Relaxed structures: Pnma Sr2Sn(100) on P-31m BaSb2O6(11-20)

2 cells of Sr2Sn(100) on 2 of BaSb2O6(11-20), with [011] along [1-101]; the film is strained by +3.3% and −4.9% in the plane and +0.9% along its normal. The learned potential PET-MAD placed the film on the substrate, for up to three pairs of terminations. DFT then relaxed up to 6 Å on each side of the interface, with the rest of the substrate held and the rest of the film rigid, and the same atoms of each slab alone.

The interface (14 Ba, 84 O, 28 Sb, 24 Sn and 48 Sr atoms), relaxed in r2SCAN+rVV10:
198
Lattice="5.7583 9.2031 0 -5.7583 9.2031 0 0 0 57.6" pbc="T T F"
O -1.79 7.436 7.131
O 3.968 7.436 7.131
O -1.783 10.968 7.135
O 3.975 10.968 7.135
O -1.235 4.601 7.951
O -1.235 13.804 7.951
Ba -0.139 9.2 8.16
Ba 5.619 9.2 8.16
O 2.006 4.6 8.332
Sb -2.465 6.137 8.26
Sb 3.294 6.137 8.26
Sb -2.463 12.266 8.261
Sb 3.295 12.266 8.261
O 2.006 13.803 8.332
O -3.894 7.271 9.198
O 1.864 7.271 9.198
O -3.894 11.135 9.199
O 1.864 11.135 9.199
O -1.61 2.797 10.008
O -1.61 6.406 10.005
O -1.61 12 10.008
O -1.61 15.609 10.005
O -1.764 9.203 10.254
O 3.994 9.203 10.254
Ba 0.183 4.601 10.679
Ba 0.184 13.804 10.679
Sb -2.88 7.663 10.889
Sb 2.878 7.663 10.889
Sb -2.88 10.742 10.89
Sb 2.878 10.742 10.89
O -4.039 9.203 11.427
O 1.72 9.203 11.427
O 1.754 2.828 11.913
O 1.754 6.376 11.913
O 1.754 12.031 11.913
O 1.754 15.579 11.913
O -1.758 7.435 12.533
O 4 7.435 12.533
O -1.758 10.972 12.533
O 4 10.972 12.533
O -1.759 4.602 12.939
O -1.758 13.805 12.939
Ba 0 0 13.554
Sb -2.879 6.135 13.554
Sb 2.879 6.135 13.554
Ba 0 9.203 13.554
Sb -2.879 12.271 13.554
Sb 2.879 12.271 13.554
O 1.758 4.602 14.169
O 1.758 13.805 14.169
O -4 7.435 14.575
O 1.758 7.435 14.575
O -4 10.972 14.575
O 1.758 10.972 14.575
O -1.759 2.833 15.19
O -1.759 6.37 15.19
O -1.759 12.036 15.19
O -1.759 15.573 15.19
O -1.759 9.203 15.596
O 4 9.203 15.596
Ba 0 4.602 16.211
Sb -2.879 7.669 16.211
Sb 2.879 7.669 16.211
Sb -2.879 10.737 16.211
Sb 2.879 10.737 16.211
Ba 0 13.805 16.211
O -4 9.203 16.825
O 1.759 9.203 16.825
O 1.759 2.833 17.232
O 1.759 6.37 17.232
O 1.759 12.036 17.232
O 1.758 15.573 17.232
O -1.758 7.435 17.846
O 4 7.435 17.846
O -1.758 10.972 17.846
O 4 10.972 17.846
O -1.759 4.602 18.253
O -1.758 13.805 18.253
Ba 0 0 18.867
Sb -2.879 6.135 18.867
Sb 2.879 6.135 18.867
Ba 0 9.203 18.867
Sb -2.879 12.271 18.867
Sb 2.879 12.271 18.867
O 1.758 4.602 19.482
O 1.758 13.805 19.482
O -4.206 7.284 19.738
O -4.035 11.055 19.849
O 1.773 7.443 19.932
O 1.716 11.055 19.983
O -1.797 12.001 20.494
O -1.728 15.612 20.484
O -1.783 2.892 20.568
O -1.928 6.389 20.636
O -1.987 9.096 20.788
O 3.921 9.296 20.853
Ba -0.082 13.727 21.238
Sb -3.259 7.706 21.379
Sb 2.954 7.706 21.535
Ba 0.146 4.437 21.65
O -4.433 9.222 21.585
Sb -2.954 10.74 21.551
Sb 2.861 10.814 21.615
O 1.786 9.241 22.227
O 1.504 15.46 22.402
O 1.514 2.505 22.605
O 1.788 6.429 22.581
O 1.87 12.16 22.742
O -1.561 10.661 22.898
O 4.02 7.615 23.173
O -2.83 8.073 23.309
Ba -0.353 8.368 23.268
O 3.886 10.735 23.324
O -1.647 13.827 23.446
Ba -5.518 9.342 23.83
Sb -3.375 6.337 24.142
O -1.545 5.846 24.188
Sb 2.943 5.891 24.216
Sr -0.34 12.043 24.361
Sb 2.98 12.269 24.515
O 1.314 4.561 24.678
O 1.524 13.905 24.809
Sr 2.711 8.922 24.966
Sb -3.527 12.009 25.029
O 1.729 11.079 25.419
O -4.153 7.365 25.545
O 0.504 8.269 25.731
O 0.81 1.771 25.963
Sr -0.151 6.034 26.136
Sr 0.383 14.86 26.843
Sr -3.422 9.159 26.959
Sn -1.882 12.418 27.439
Sr 0.783 9.889 27.538
Sn 4.508 8.451 27.759
Sr -0.242 2.347 28.071
Sn -2.408 5.088 28.78
Sr 2.517 6.018 28.889
Sn -0.943 7.575 29.573
Sr -4.583 7.585 30.101
Sr -2.225 11.438 30.383
Sr 0.866 13.276 30.744
Sr 3.622 9.03 30.925
Sn 0.817 10.305 31.841
Sn -2.063 14.907 31.841
Sn -2.062 5.702 31.907
Sn -4.941 10.303 31.907
Sr 0.869 4.278 32.665
Sr -2.01 8.88 32.665
Sr 3.222 11.728 33.813
Sr 0.343 16.33 33.813
Sr 1.527 7.685 34.162
Sr -1.352 12.286 34.162
Sr -1.877 5.93 35.313
Sr -4.756 10.531 35.313
Sn 1.057 4.504 36.07
Sn -1.822 9.106 36.07
Sn 3.937 9.108 36.138
Sn 1.058 13.709 36.138
Sr 1.004 10.534 36.892
Sr -1.875 15.136 36.892
Sr -1.35 3.086 38.044
Sr -4.229 7.687 38.044
Sr 0.343 7.125 38.392
Sr -2.536 11.727 38.392
Sr 3.75 8.88 39.54
Sr 0.871 13.482 39.54
Sn 0.817 10.305 40.301
Sn -2.063 14.907 40.301
Sn -2.062 5.702 40.366
Sn -4.941 10.303 40.366
Sr 0.869 4.278 41.124
Sr -2.01 8.88 41.124
Sr 3.222 11.728 42.273
Sr 0.343 16.33 42.273
Sr 1.527 7.685 42.621
Sr -1.352 12.286 42.621
Sr -1.877 5.93 43.772
Sr -4.756 10.531 43.772
Sn 1.057 4.504 44.529
Sn -1.822 9.106 44.529
Sn 3.937 9.108 44.597
Sn 1.058 13.709 44.597
Sr 1.004 10.534 45.351
Sr -1.875 15.136 45.351
Sr -1.313 3.099 46.567
Sr -4.192 7.7 46.567
Sr 0.29 7.113 46.983
Sr -2.589 11.714 46.983
Sr 3.694 8.775 47.979
Sr 0.815 13.376 47.979
Sn 0.888 10.225 48.658
Sn -1.991 14.827 48.658
Sn -2.165 5.739 49.211
Sn -5.044 10.341 49.211
Sr 1.092 4.484 49.975
Sr -1.787 9.086 49.975
Sr 3.328 11.695 50.456
Sr 0.449 16.297 50.456

The strained slab of Pnma Sr2Sn(100) alone (24 Sn and 48 Sr atoms), relaxed in r2SCAN+rVV10:
72
Lattice="5.7583 9.2031 0 -5.7583 9.2031 0 0 0 38.4" pbc="T T F"
Sr 1.403 7.72 7
Sr -1.473 12.32 7
Sr -2.068 5.74 7.471
Sr -4.947 10.334 7.482
Sn 1.166 4.486 8.241
Sn -1.716 9.087 8.236
Sn 3.851 9.203 8.762
Sn 0.984 13.8 8.766
Sr 1.051 10.653 9.443
Sr -1.814 15.26 9.436
Sr -1.279 3.115 10.419
Sr -4.136 7.708 10.43
Sr 0.327 7.137 10.863
Sr -2.57 11.751 10.859
Sr 3.768 8.92 12.078
Sr 0.885 13.52 12.083
Sn 0.831 10.321 12.814
Sn -2.049 14.923 12.814
Sn -2.048 5.718 12.879
Sn -4.927 10.319 12.879
Sr 0.883 4.294 13.637
Sr -1.996 8.896 13.637
Sr 3.236 11.744 14.786
Sr 0.357 16.346 14.786
Sr 1.541 7.7 15.134
Sr -1.338 12.302 15.134
Sr -1.863 5.946 16.285
Sr -4.742 10.547 16.285
Sn 1.071 4.52 17.042
Sn -1.808 9.121 17.042
Sn 3.951 9.124 17.11
Sn 1.072 13.725 17.11
Sr 1.018 10.55 17.864
Sr -1.861 15.152 17.864
Sr -1.336 3.102 19.017
Sr -4.215 7.703 19.017
Sr 0.357 7.141 19.364
Sr -2.522 11.743 19.364
Sr 3.764 8.896 20.512
Sr 0.884 13.498 20.512
Sn -2.048 5.718 21.338
Sn -4.927 10.319 21.338
Sn 0.831 10.321 21.273
Sn -2.049 14.923 21.273
Sr 0.883 4.294 22.096
Sr -1.996 8.896 22.096
Sr 3.236 11.744 23.245
Sr 0.357 16.346 23.245
Sr 1.541 7.7 23.593
Sr -1.338 12.302 23.593
Sr -1.863 5.946 24.744
Sr -4.742 10.547 24.744
Sn 1.071 4.52 25.501
Sn -1.808 9.121 25.501
Sn 3.951 9.124 25.569
Sn 1.072 13.725 25.569
Sr 1.018 10.55 26.324
Sr -1.861 15.152 26.324
Sr -1.299 3.114 27.539
Sr -4.178 7.716 27.539
Sr 0.304 7.128 27.955
Sr -2.575 11.73 27.955
Sr 3.708 8.791 28.951
Sr 0.829 13.392 28.951
Sn 0.902 10.241 29.631
Sn -1.977 14.843 29.631
Sn -2.151 5.755 30.183
Sn -5.03 10.357 30.183
Sr 1.106 4.5 30.947
Sr -1.774 9.102 30.947
Sr 3.342 11.711 31.428
Sr 0.463 16.313 31.428
